Relaxed crystal structures

Os3IrAlSi3 (R-3m), relaxed in r2SCAN:
{"group": "R-3m", "cell": {"a": 8.363, "c": 5.081}, "sites": [["Os", "9d", 0.5, 0, 0.5], ["Ir", "3b", 0, 0, 0.5], ["Al", "3a", 0, 0, 0], ["Si", "9e", 0.5, 0, 0]]}

ReAlSi (I4mm), relaxed in PBEsol:
{"group": "I4mm", "cell": {"a": 3.168, "c": 8.029}, "sites": [["Re", "2a", 0, 0, 0], ["Al", "2a", 0, 0, 0.3257], ["Si", "2a", 0, 0, 0.6518]]}

Re3Al2Si4 (C2/m), relaxed in PBEsol:
{"group": "C2/m", "cell": {"a": 7.876, "b": 4.492, "c": 7.804, "beta": 120.28}, "sites": [["Re", "2a", 0, 0, 0], ["Re", "4i", 0.3366, 0, 0.6746], ["Al", "4i", 0.6647, 0, 0.6685], ["Si", "4i", 0.3309, 0, -0.005], ["Si", "4i", 0.0092, 0, 0.3382]]}

Re9Al8Si10 (I4mm), relaxed in r2SCAN:
{"group": "I4mm", "cell": {"a": 9.532, "c": 7.96}, "sites": [["Re", "2a", 0, 0, 0], ["Re", "8d", 0.3326, 0, -0.0064], ["Re", "8c", 0.3358, 0.3358, -0.0109], ["Si", "2a", 0, 0, 0.3222], ["Al", "8d", 0.3361, 0, 0.3188], ["Al", "8c", 0.3336, 0.3336, 0.3202], ["Si", "2a", 0, 0, 0.6501], ["Si", "8d", 0.3322, 0, 0.6455], ["Si", "8c", 0.3325, 0.3325, 0.6487]]}

Re9Al8Si10 (I4mm), relaxed in PBEsol:
{"group": "I4mm", "cell": {"a": 9.512, "c": 7.971}, "sites": [["Re", "2a", 0, 0, 0], ["Re", "8d", 0.3327, 0, -0.0062], ["Re", "8c", 0.3359, 0.3359, -0.0106], ["Si", "2a", 0, 0, 0.3221], ["Al", "8d", 0.3359, 0, 0.3187], ["Al", "8c", 0.3335, 0.3335, 0.3202], ["Si", "2a", 0, 0, 0.6506], ["Si", "8d", 0.3323, 0, 0.6456], ["Si", "8c", 0.3326, 0.3326, 0.6488]]}

Re8Al7Si9 (P4mm), relaxed in r2SCAN:
{"group": "P4mm", "cell": {"a": 6.355, "c": 7.973}, "sites": [["Re", "1a", 0, 0, 0.005], ["Re", "1b", 0.5, 0.5, 0.0009], ["Re", "2c", 0.5, 0, 0.0019], ["Al", "4d", 0.2497, 0.2497, 0.1822], ["Si", "1a", 0, 0, 0.3595], ["Al", "1b", 0.5, 0.5, 0.3574], ["Al", "2c", 0.5, 0, 0.3563], ["Re", "4d", 0.2453, 0.2453, 0.5342], ["Si", "1a", 0, 0, 0.6893], ["Si", "1b", 0.5, 0.5, 0.6831], ["Si", "2c", 0.5, 0, 0.6837], ["Si", "4d", 0.2505, 0.2505, 0.8543]]}

Re9Al8Si10 (P4/nmm), relaxed in r2SCAN:
{"group": "P4/nmm", "origin": 2, "cell": {"a": 9.529, "c": 7.982}, "sites": [["Re", "2c", 0.25, 0.25, 0.7366], ["Re", "8i", 0.25, 0.583, 0.7324], ["Re", "8j", 0.5856, 0.5856, 0.7346], ["Si", "2c", 0.25, 0.25, 0.0915], ["Al", "8i", 0.25, 0.5851, 0.0883], ["Al", "8j", 0.5834, 0.5834, 0.0863], ["Si", "2c", 0.25, 0.25, 0.4199], ["Si", "8i", 0.25, 0.5833, 0.4148], ["Si", "8j", 0.583, 0.583, 0.4145]]}

Re9Al8Si10 (Pmm2), relaxed in r2SCAN:
{"group": "Pmm2", "cell": {"a": 9.531, "b": 9.531, "c": 7.981}, "sites": [["Al", "1a", 0, 0, 0.088], ["Si", "2e", 0.3303, 0, 0.0925], ["Al", "2g", 0, 0.3327, 0.0901], ["Al", "4i", 0.3337, 0.336, 0.089], ["Si", "1a", 0, 0, 0.4159], ["Si", "2e", 0.3338, 0, 0.4209], ["Si", "2g", 0, 0.3332, 0.4167], ["Si", "4i", 0.3335, 0.333, 0.4165], ["Re", "1a", 0, 0, 0.7342], ["Re", "2e", 0.3339, 0, 0.738], ["Re", "2g", 0, 0.3326, 0.7334], ["Re", "4i", 0.3337, 0.3322, 0.734], ["Al", "1d", 0.5, 0.5, 0.9113], ["Al", "2f", 0.1654, 0.5, 0.9127], ["Al", "2h", 0.5, 0.1658, 0.9175], ["Al", "4i", 0.1671, 0.1673, 0.9146], ["Si", "1d", 0.5, 0.5, 0.5864], ["Si", "2f", 0.1669, 0.5, 0.5862], ["Si", "2h", 0.5, 0.1668, 0.5878], ["Si", "4i", 0.1665, 0.1665, 0.587], ["Re", "1d", 0.5, 0.5, 0.2695], ["Re", "2f", 0.167, 0.5, 0.269], ["Re", "2h", 0.5, 0.1611, 0.264], ["Re", "4i", 0.1696, 0.1636, 0.2668]]}
